Relaxed structures from a DFT study of HMe-amd adsorbed on Al/Rh-terminated RhAl(110)

They can include metastable forms and reference structures, such as a clean host or a free molecule. Learned potentials proposed many of the starting structures, and made any amorphous part.

A slab (Al32C4H10N2Rh32), relaxed in rev-vdW-DF2 with the first 32 atoms held:
80
Lattice="10.3569 0 0 -3.4523 9.7646 0 0 0 25" pbc="T T F"
Rh 0.863 1.221 6
Al 3.452 1.221 6
Rh 6.042 1.221 6
Al 8.631 1.221 6
Al 0 3.662 6
Rh 2.589 3.662 6
Al 5.178 3.662 6
Rh 7.768 3.662 6
Rh -0.863 6.103 6
Al 1.726 6.103 6
Rh 4.315 6.103 6
Al 6.905 6.103 6
Al -1.726 8.544 6
Rh 0.863 8.544 6
Al 3.452 8.544 6
Rh 6.042 8.544 6
Al 0 0 8.114
Rh 2.589 0 8.114
Al 5.178 0 8.114
Rh 7.768 0 8.114
Rh -0.863 2.441 8.114
Al 1.726 2.441 8.114
Rh 4.315 2.441 8.114
Al 6.905 2.441 8.114
Al -1.726 4.882 8.114
Rh 0.863 4.882 8.114
Al 3.452 4.882 8.114
Rh 6.042 4.882 8.114
Rh -2.589 7.324 8.114
Al 0 7.324 8.114
Rh 2.589 7.324 8.114
Al 5.179 7.324 8.114
Rh 6.029 1.236 10.205
Al 8.635 1.224 10.232
Rh 2.591 3.644 10.21
Al -0.015 3.671 10.23
Rh 7.742 3.672 10.18
Rh -0.872 6.104 10.169
Al 1.734 6.11 10.218
Rh 4.328 6.095 10.18
Al 6.896 6.1 10.242
Rh 0.867 8.539 10.155
Al 3.467 8.54 10.242
Rh 6.054 8.552 10.192
Rh 0.882 1.217 10.256
Al 3.454 1.212 10.256
Al 5.161 3.643 10.291
Al -1.733 8.531 10.25
Rh 7.819 0.006 12.245
Rh 9.445 2.468 12.218
Rh 0.865 4.936 12.216
Rh 2.616 7.304 12.241
Rh 7.757 7.302 12.244
Rh 6.032 4.88 12.272
Rh -0.716 9.645 12.287
Rh 4.278 2.292 12.354
Al 6.868 2.439 12.444
Al 1.624 2.573 12.446
Al -1.724 4.892 12.422
Al 3.468 4.886 12.378
Al 0.018 7.295 12.431
Al 5.195 7.344 12.446
Al 1.83 9.695 12.394
Al 0.072 0.044 12.576
N 2.561 2.024 14.02
C 2.333 0.607 14.226
N 0.838 0.283 14.479
H -2.6 9.062 14.783
H 2.865 3.909 14.902
H 0.033 2.124 15.128
H 4.228 0.212 15.209
C 2.908 2.848 15.193
H -0.406 8.665 15.365
C -0.292 9.757 15.352
C 0.104 1.087 15.487
H 9.439 0.687 15.56
H 3.925 2.635 15.557
H 2.195 2.697 16.021
H 2.865 0.385 16.343
H 0.585 1.056 16.477

A slab (Al32C4H10N2Rh32), relaxed in rev-vdW-DF2 with the first 32 atoms held:
80
Lattice="10.3569 0 0 -3.4523 9.7646 0 0 0 25" pbc="T T F"
Rh 0.863 1.221 6
Al 3.452 1.221 6
Rh 6.042 1.221 6
Al 8.631 1.221 6
Al 0 3.662 6
Rh 2.589 3.662 6
Al 5.178 3.662 6
Rh 7.768 3.662 6
Rh -0.863 6.103 6
Al 1.726 6.103 6
Rh 4.315 6.103 6
Al 6.905 6.103 6
Al -1.726 8.544 6
Rh 0.863 8.544 6
Al 3.452 8.544 6
Rh 6.042 8.544 6
Al 0 0 8.114
Rh 2.589 0 8.114
Al 5.178 0 8.114
Rh 7.768 0 8.114
Rh -0.863 2.441 8.114
Al 1.726 2.441 8.114
Rh 4.315 2.441 8.114
Al 6.905 2.441 8.114
Al -1.726 4.882 8.114
Rh 0.863 4.882 8.114
Al 3.452 4.882 8.114
Rh 6.042 4.882 8.114
Rh -2.589 7.324 8.114
Al 0 7.324 8.114
Rh 2.589 7.324 8.114
Al 5.179 7.324 8.114
Rh 0.873 1.216 10.181
Rh 6.043 1.224 10.189
Al 8.633 1.212 10.242
Al 0.005 3.649 10.238
Rh 2.588 3.651 10.17
Rh 7.724 3.68 10.22
Rh -0.873 6.115 10.176
Al 1.728 6.103 10.226
Rh 4.358 6.084 10.232
Al 3.462 8.547 10.248
Rh 6.062 8.522 10.204
Rh 0.862 8.553 10.171
Al 3.461 1.224 10.251
Al 5.177 3.653 10.269
Al 6.902 6.113 10.274
Al -1.714 8.559 10.257
Rh -0.852 2.41 12.245
Rh 0.867 4.877 12.241
Rh 2.588 7.316 12.222
Rh 2.618 0.02 12.261
Rh 4.323 2.451 12.271
Al -1.634 4.807 12.306
Al 3.41 4.847 12.302
Rh -2.571 7.316 12.309
Rh 4.33 9.764 12.257
Al 0.038 7.333 12.376
Al -3.442 9.76 12.401
Al 1.749 9.764 12.447
Al 1.722 2.435 12.465
Al 6.908 2.413 12.452
Rh 6.156 4.937 12.459
Al 5.126 7.38 12.6
N 5.429 6.126 14.189
N 7.701 6.744 14.442
C 6.702 5.664 14.465
H -1.735 6.329 14.625
H 3.402 6.141 14.738
C 4.355 5.744 15.12
H 4.258 4.654 15.243
H 6.511 8.3 15.245
H 6.258 3.786 15.447
H -2.084 8.54 15.368
H 7.969 4.244 15.462
C 6.944 4.636 15.546
C 7.465 7.802 15.458
H 4.554 6.208 16.102
H 7.449 7.384 16.479
H 6.823 5.077 16.553

A slab (Al32C4H10N2Rh32), relaxed in rev-vdW-DF2 with the first 32 atoms held:
80
Lattice="10.3569 0 0 -3.4523 9.7646 0 0 0 25" pbc="T T F"
Rh 0.863 1.221 6
Al 3.452 1.221 6
Rh 6.042 1.221 6
Al 8.631 1.221 6
Al 0 3.662 6
Rh 2.589 3.662 6
Al 5.178 3.662 6
Rh 7.768 3.662 6
Rh -0.863 6.103 6
Al 1.726 6.103 6
Rh 4.315 6.103 6
Al 6.905 6.103 6
Al -1.726 8.544 6
Rh 0.863 8.544 6
Al 3.452 8.544 6
Rh 6.042 8.544 6
Al 0 0 8.114
Rh 2.589 0 8.114
Al 5.178 0 8.114
Rh 7.768 0 8.114
Rh -0.863 2.441 8.114
Al 1.726 2.441 8.114
Rh 4.315 2.441 8.114
Al 6.905 2.441 8.114
Al -1.726 4.882 8.114
Rh 0.863 4.882 8.114
Al 3.452 4.882 8.114
Rh 6.042 4.882 8.114
Rh -2.589 7.324 8.114
Al 0 7.324 8.114
Rh 2.589 7.324 8.114
Al 5.179 7.324 8.114
Rh 0.835 1.246 10.211
Al 3.441 1.218 10.234
Rh 6.041 1.216 10.191
Rh 2.591 3.659 10.178
Rh 7.77 3.66 10.22
Rh -0.86 6.103 10.196
Al 1.742 6.106 10.229
Rh 4.349 6.076 10.201
Rh 0.867 8.546 10.179
Al 3.451 8.518 10.228
Rh 6.042 8.541 10.168
Al -1.721 8.562 10.227
Al 8.626 1.224 10.253
Al -0.004 3.662 10.272
Al 5.181 3.661 10.266
Al 6.91 6.092 10.268
Rh 2.584 0.011 12.246
Rh 4.266 2.413 12.241
Rh 0.924 4.908 12.233
Rh 2.601 7.305 12.246
Rh -2.582 7.389 12.218
Rh 4.325 9.679 12.209
Rh 9.476 2.404 12.315
Rh 6.078 4.864 12.346
Al 6.808 2.362 12.362
Al 3.49 4.881 12.443
Al -1.624 4.954 12.428
Al 5.191 7.282 12.445
Al 0.032 7.367 12.418
Al 1.71 9.726 12.438
Al -3.439 9.762 12.426
Al 1.694 2.444 12.45
N 7.75 2.761 13.946
C 7.16 4.098 14.184
N 8.307 5.062 14.38
H 7.904 6.005 14.504
H 8.144 0.846 14.688
C 7.876 1.838 15.088
H 5.359 3.437 15.193
H -0.509 3.87 15.184
C 6.18 4.151 15.35
C -1.056 4.784 15.443
H 5.738 5.154 15.418
H -0.339 5.616 15.458
H 6.921 1.73 15.631
H 8.656 2.139 15.805
H 6.665 3.918 16.316
H -1.527 4.685 16.432

A slab (Al32C4H10N2Rh32), relaxed in rev-vdW-DF2 with the first 32 atoms held:
80
Lattice="10.3569 0 0 -3.4523 9.7646 0 0 0 25" pbc="T T F"
Rh 0.863 1.221 6
Al 3.452 1.221 6
Rh 6.042 1.221 6
Al 8.631 1.221 6
Al 0 3.662 6
Rh 2.589 3.662 6
Al 5.178 3.662 6
Rh 7.768 3.662 6
Rh -0.863 6.103 6
Al 1.726 6.103 6
Rh 4.315 6.103 6
Al 6.905 6.103 6
Al -1.726 8.544 6
Rh 0.863 8.544 6
Al 3.452 8.544 6
Rh 6.042 8.544 6
Al 0 0 8.114
Rh 2.589 0 8.114
Al 5.178 0 8.114
Rh 7.768 0 8.114
Rh -0.863 2.441 8.114
Al 1.726 2.441 8.114
Rh 4.315 2.441 8.114
Al 6.905 2.441 8.114
Al -1.726 4.882 8.114
Rh 0.863 4.882 8.114
Al 3.452 4.882 8.114
Rh 6.042 4.882 8.114
Rh -2.589 7.324 8.114
Al 0 7.324 8.114
Rh 2.589 7.324 8.114
Al 5.179 7.324 8.114
Rh 0.862 1.22 10.171
Al 3.461 1.234 10.23
Rh 6.043 1.22 10.18
Al 8.623 1.21 10.231
Rh 2.573 3.678 10.182
Al 5.173 3.658 10.231
Rh 7.768 3.668 10.197
Rh 4.312 6.109 10.18
Al -1.728 8.538 10.245
Rh 0.857 8.537 10.197
Al 3.454 8.55 10.237
Rh 6.05 8.53 10.188
Al 0.004 3.673 10.269
Rh -0.857 6.092 10.256
Al 1.726 6.1 10.267
Al 6.914 6.116 10.273
Rh 2.594 0.048 12.211
Rh 7.761 -0.001 12.249
Rh 4.327 2.443 12.243
Rh 9.491 2.394 12.226
Rh 5.997 4.869 12.232
Rh 2.611 7.352 12.249
Rh 0.973 4.803 12.344
Rh 7.726 7.437 12.301
Al 5.19 0.023 12.441
Al 10.326 0.02 12.423
Al 1.757 2.416 12.405
Al 6.894 2.414 12.443
Al 8.555 4.813 12.423
Al 3.47 4.873 12.423
Al 0.049 7.326 12.421
Al 5.187 7.34 12.438
N -1.146 6.993 13.912
C -1.21 5.562 14.24
N 0.192 4.997 14.392
H 0.053 4.002 14.609
H -1.017 8.956 14.664
C -1.237 7.942 15.042
H 1.369 6.595 15.136
H 7.244 5.59 15.249
C 8.266 5.222 15.433
C 1.073 5.58 15.433
H 1.984 4.971 15.498
H -2.25 7.959 15.477
H 8.197 4.129 15.552
H -0.514 7.706 15.841
H -1.739 5.65 16.388
H 0.577 5.603 16.418

A slab (Al32C4H10N2Rh32), relaxed in rev-vdW-DF2 with the first 32 atoms held:
80
Lattice="10.3569 0 0 -3.4523 9.7646 0 0 0 25" pbc="T T F"
Rh 0.863 1.221 6
Al 3.452 1.221 6
Rh 6.042 1.221 6
Al 8.631 1.221 6
Al 0 3.662 6
Rh 2.589 3.662 6
Al 5.178 3.662 6
Rh 7.768 3.662 6
Rh -0.863 6.103 6
Al 1.726 6.103 6
Rh 4.315 6.103 6
Al 6.905 6.103 6
Al -1.726 8.544 6
Rh 0.863 8.544 6
Al 3.452 8.544 6
Rh 6.042 8.544 6
Al 0 0 8.114
Rh 2.589 0 8.114
Al 5.178 0 8.114
Rh 7.768 0 8.114
Rh -0.863 2.441 8.114
Al 1.726 2.441 8.114
Rh 4.315 2.441 8.114
Al 6.905 2.441 8.114
Al -1.726 4.882 8.114
Rh 0.863 4.882 8.114
Al 3.452 4.882 8.114
Rh 6.042 4.882 8.114
Rh -2.589 7.324 8.114
Al 0 7.324 8.114
Rh 2.589 7.324 8.114
Al 5.179 7.324 8.114
Rh 0.861 1.222 10.178
Al 3.458 1.222 10.235
Rh 6.042 1.223 10.189
Al 8.628 1.221 10.249
Al -0.007 3.659 10.241
Rh 2.59 3.661 10.18
Al 5.18 3.661 10.249
Rh 7.765 3.66 10.19
Rh -0.857 6.105 10.2
Al 1.72 6.112 10.249
Rh 4.32 6.102 10.18
Al 6.909 6.102 10.247
Al -1.722 8.533 10.249
Rh 0.86 8.54 10.195
Al 3.45 8.548 10.243
Rh 6.038 8.544 10.181
Rh 0.861 4.876 12.238
Rh 2.591 7.328 12.24
Rh -0.858 9.757 12.234
Rh 4.31 2.438 12.254
Rh 9.492 2.438 12.256
Rh 6.041 4.884 12.257
Rh -2.583 7.321 12.252
Rh 4.314 9.763 12.257
Al 10.35 -0.001 12.398
Al 1.725 2.43 12.411
Al 6.901 2.438 12.45
Al 3.462 4.881 12.394
Al 8.627 4.885 12.423
Al 5.182 7.327 12.436
Al 1.724 9.761 12.428
Al -0.003 7.326 12.836
H -1.366 9.112 14.392
H 0.881 5.277 14.57
N 0.151 7.222 14.848
C 0.872 6.053 15.36
N -1.02 9.141 15.373
H 1.434 1.175 15.513
H 1.926 6.281 15.596
C -0.188 8.152 15.727
C 2.124 0.578 16.125
H 0.379 5.619 16.244
H 3.019 1.191 16.317
H 1.624 0.347 17.078
H 1.413 7.932 17.138
C 0.332 8.127 17.137
H -0.149 7.316 17.706
H 0.142 9.07 17.658
